Relaxed surfaces of Pt8Te (I4/mmm)

Miller indices refer to the conventional cell with roughly a = 8.6 Å, c = 4.0 Å. A slab's termination, or an adsorbate's site, needn't be the most stable one. Unless it was free, the lattice is the bulk crystal's, which may come from another functional.

A (112) slab (48 Pt and 6 Te atoms), relaxed in r2SCAN+rVV10:
54
Lattice="6.3085 0 0 0 11.9793 0 0 0 26.154" pbc="T T F"
Te 4.823 0 6.575
Te 4.591 5.99 7.983
Pt 4.349 2.029 8.081
Pt 4.349 9.95 8.081
Pt 0.172 0 8.522
Pt 6.18 4.041 8.677
Pt 6.18 7.938 8.677
Pt 1.812 2.081 9.07
Pt 1.649 5.99 9.123
Pt 1.812 9.899 9.07
Pt 3.621 4.09 9.634
Pt 3.621 7.89 9.634
Pt 3.677 0 9.655
Pt 5.736 1.963 10.371
Pt 5.736 10.017 10.371
Pt 1.335 0 10.949
Pt 1.249 4.041 10.971
Pt 1.249 7.938 10.971
Pt 3.194 2.017 11.529
Pt 3.181 5.99 11.529
Pt 3.194 9.963 11.529
Pt 5.061 4.008 12.063
Pt 5.061 7.971 12.063
Te 4.975 0 12.246
Pt 0.619 5.99 12.693
Pt 0.663 2.018 12.781
Pt 0.663 9.962 12.781
Pt 2.538 3.972 13.373
Pt 2.538 8.007 13.373
Pt 2.582 0 13.461
Te 4.535 5.99 13.908
Pt 4.449 1.981 14.091
Pt 4.449 9.998 14.091
Pt 0.02 0 14.625
Pt 0.007 3.973 14.625
Pt 0.007 8.006 14.625
Pt 1.952 1.948 15.183
Pt 1.866 5.99 15.205
Pt 1.952 10.031 15.183
Pt 3.774 4.027 15.783
Pt 3.774 7.952 15.783
Pt 5.888 1.9 16.52
Pt 5.833 5.99 16.499
Pt 5.888 10.079 16.52
Pt 1.552 0 17.031
Pt 1.389 3.909 17.084
Pt 1.389 8.07 17.084
Pt 3.329 1.948 17.477
Pt 3.329 10.031 17.477
Pt 3.029 5.99 17.632
Pt 5.16 3.961 18.073
Pt 5.16 8.018 18.073
Te 4.919 0 18.171
Te 4.686 5.99 19.579

A (310) slab (64 Pt and 8 Te atoms), relaxed in r2SCAN+rVV10:
72
Lattice="7.9203 0 0 1.9801 13.3933 0 0 0 24.9746" pbc="T T F"
Te 0.025 0.15 7.49
Pt 5.954 4.569 7.514
Te 7.922 8.847 7.503
Te 3.96 8.851 7.508
Pt 1.968 4.519 7.604
Pt 7.912 2.803 8.215
Pt 1.983 7.189 8.2
Pt 5.941 7.236 8.207
Pt 3.967 2.874 8.293
Pt 7.96 11.65 8.257
Pt 3.92 11.679 8.275
Pt 2.087 1.016 8.93
Pt 5.835 0.983 8.876
Pt 3.975 5.569 9.034
Pt 7.908 5.553 9.045
Pt 1.988 9.827 9.039
Pt 5.934 9.916 9.019
Pt 5.952 12.527 9.826
Pt 5.941 3.679 9.984
Pt 1.964 12.49 9.972
Pt 1.975 3.606 10.084
Pt 1.981 6.388 10.715
Pt 5.94 6.425 10.715
Pt 4.035 1.702 10.783
Pt 7.826 1.725 10.788
Pt 7.919 10.546 10.779
Pt 3.965 10.574 10.792
Pt 3.95 4.641 11.63
Pt 7.93 4.66 11.63
Pt 1.986 8.887 11.557
Pt 5.935 8.902 11.551
Pt 3.983 13.23 11.62
Pt 7.896 13.224 11.641
Pt 3.954 7.285 12.416
Pt 7.925 7.294 12.414
Te 1.932 2.445 12.468
Te 5.988 2.912 12.506
Pt 1.975 11.457 12.56
Pt 5.946 11.466 12.559
Pt 3.97 0.717 13.345
Pt 7.91 0.697 13.345
Pt 2.004 5.527 13.334
Pt 5.917 5.521 13.355
Pt 3.965 9.848 13.424
Pt 7.914 9.864 13.418
Pt 8.015 3.633 14.187
Pt 3.885 3.656 14.191
Pt 1.981 8.205 14.195
Pt 5.936 8.177 14.182
Pt 3.96 12.325 14.259
Pt 7.92 12.363 14.26
Pt 5.945 1.751 14.89
Pt 1.979 1.678 14.991
Pt 7.936 6.26 15.003
Pt 3.949 6.223 15.149
Pt 7.912 8.924 15.936
Pt 1.992 13.197 15.93
Pt 5.925 13.182 15.941
Pt 5.833 4.342 16.044
Pt 3.967 8.835 15.956
Pt 2.085 4.374 16.099
Pt 3.954 2.484 16.681
Pt 1.94 7.101 16.717
Pt 5.98 7.072 16.699
Pt 7.929 2.554 16.76
Pt 3.959 11.515 16.768
Pt 7.918 11.561 16.775
Pt 5.952 0.838 17.371
Pt 1.966 0.788 17.461
Te 7.895 5.208 17.484
Te 1.979 9.904 17.471
Te 5.94 9.9 17.467

A (101) slab (48 Pt and 6 Te atoms), relaxed in r2SCAN+rVV10:
54
Lattice="6.3085 0 0 -1.243 12.5555 0 0 0 23.8376" pbc="T T F"
Te 5.567 6.19 6.212
Te 0.38 1.281 6.316
Pt -0.324 3.918 7.323
Pt 1.561 5.937 7.312
Pt 3.679 7.611 7.253
Pt 4.328 1.733 7.419
Pt 1.301 12.285 7.46
Pt 1.763 2.188 8.292
Pt 3.54 4.205 8.302
Pt 3.089 10.321 8.321
Pt 4.97 12.214 8.273
Pt 1.331 8.329 8.356
Pt 5.117 8.637 9.167
Pt 0.584 10.641 9.417
Pt 5.673 2.388 9.632
Pt 1.124 4.526 9.552
Pt 3.137 6.503 9.56
Pt 3.898 0.241 9.709
Pt 1.285 0.588 10.559
Pt 0.523 6.918 10.604
Pt 4.437 10.98 10.627
Pt 3.051 2.798 10.654
Pt 4.982 4.824 10.717
Pt 2.531 8.971 10.753
Te 4.47 7.294 11.726
Pt -0.091 9.352 11.759
Pt 0.551 3.206 11.935
Pt 2.406 5.255 11.862
Pt 1.738 11.437 11.85
Te 4.942 1.248 12.02
Pt -0.855 11.993 12.934
Pt 2.337 1.469 12.982
Pt 1.764 7.764 13.123
Pt 3.589 9.872 13.08
Pt 4.368 3.556 13.195
Pt -0.009 5.658 13.21
Pt 3.696 6.112 14.079
Pt 5.444 8.189 14.09
Pt 1.052 10.155 14.119
Pt 2.892 12.253 14.159
Pt 1.881 3.951 14.274
Pt 0.065 1.921 14.449
Pt 3.425 2.028 15.403
Pt 5.005 10.535 15.374
Pt 0.49 12.519 15.398
Pt -0.403 4.315 15.56
Pt 1.414 6.388 15.566
Pt 5.454 0.306 16.349
Pt 4.981 6.832 16.328
Pt 2.575 10.524 16.289
Pt 3.384 4.647 16.354
Pt 0.449 8.784 16.352
Te 2.833 8.078 17.206
Te 4.963 2.741 17.384

A (211) slab (64 Pt and 8 Te atoms), relaxed in r2SCAN+rVV10:
72
Lattice="8.4357 0 0 2.7886 12.3049 0 0 0 25.2374" pbc="T T F"
Te 7.006 4.966 7.427
Te 5.486 11.213 7.372
Pt 2.723 11.172 7.626
Pt 8.52 11.167 7.618
Pt 4.184 1.104 8.084
Pt 7.027 1.162 8.095
Pt 8.36 7.051 8.221
Pt 1.352 1.105 8.257
Pt 5.606 6.981 8.257
Pt 2.9 7.093 8.308
Pt 6.937 9.287 8.77
Pt 5.56 3.288 8.862
Pt 8.403 3.32 8.92
Pt 9.826 9.214 8.913
Pt 2.809 3.246 8.961
Pt 4.175 9.336 9.035
Pt 1.378 5.41 9.662
Pt 4.231 5.389 9.812
Pt 5.599 11.658 9.978
Te 8.439 11.786 10.138
Pt 2.824 11.758 10.238
Pt 6.993 1.749 10.789
Pt 5.616 7.767 10.8
Pt 8.321 7.781 10.752
Pt 4.182 1.694 10.871
Pt 1.417 1.786 10.894
Pt 2.785 7.735 10.903
Pt 5.631 3.926 11.624
Pt 8.361 3.945 11.617
Pt 2.806 3.958 11.735
Pt 9.784 9.984 11.698
Pt 6.982 10.063 11.711
Pt 4.24 9.989 11.79
Te 9.661 6.118 12.411
Pt 4.282 6.102 12.505
Pt 7.001 6.134 12.52
Pt 2.829 0.019 12.717
Pt 5.548 0.051 12.733
Te 0.169 0.034 12.826
Pt 8.378 8.468 13.448
Pt 7.024 2.195 13.502
Pt 5.637 8.394 13.527
Pt 2.834 8.473 13.539
Pt 1.469 2.208 13.62
Pt 4.199 2.227 13.614
Pt 8.413 4.366 14.344
Pt 9.834 10.723 14.335
Pt 2.838 4.404 14.448
Pt 5.648 4.459 14.366
Pt 7.002 10.691 14.437
Pt 4.298 10.677 14.485
Pt 9.794 6.699 14.999
Te 4.18 6.671 15.099
Pt 7.019 6.799 15.259
Pt 5.599 0.763 15.426
Pt 8.453 0.742 15.575
Pt 8.444 9.121 16.202
Pt 1.427 2.833 16.317
Pt 7.021 2.906 16.276
Pt 2.792 9.244 16.325
Pt 4.27 2.865 16.375
Pt 5.682 9.171 16.468
Pt 9.719 11.364 16.93
Pt 8.479 5.047 16.981
Pt 4.259 11.406 17.017
Pt 7.013 11.477 16.981
Pt 2.803 4.99 17.143
Pt 5.646 5.048 17.153
Pt 4.099 7.29 17.619
Pt 9.896 7.285 17.611
Te 2.824 1.186 17.81
Te 7.133 7.245 17.866
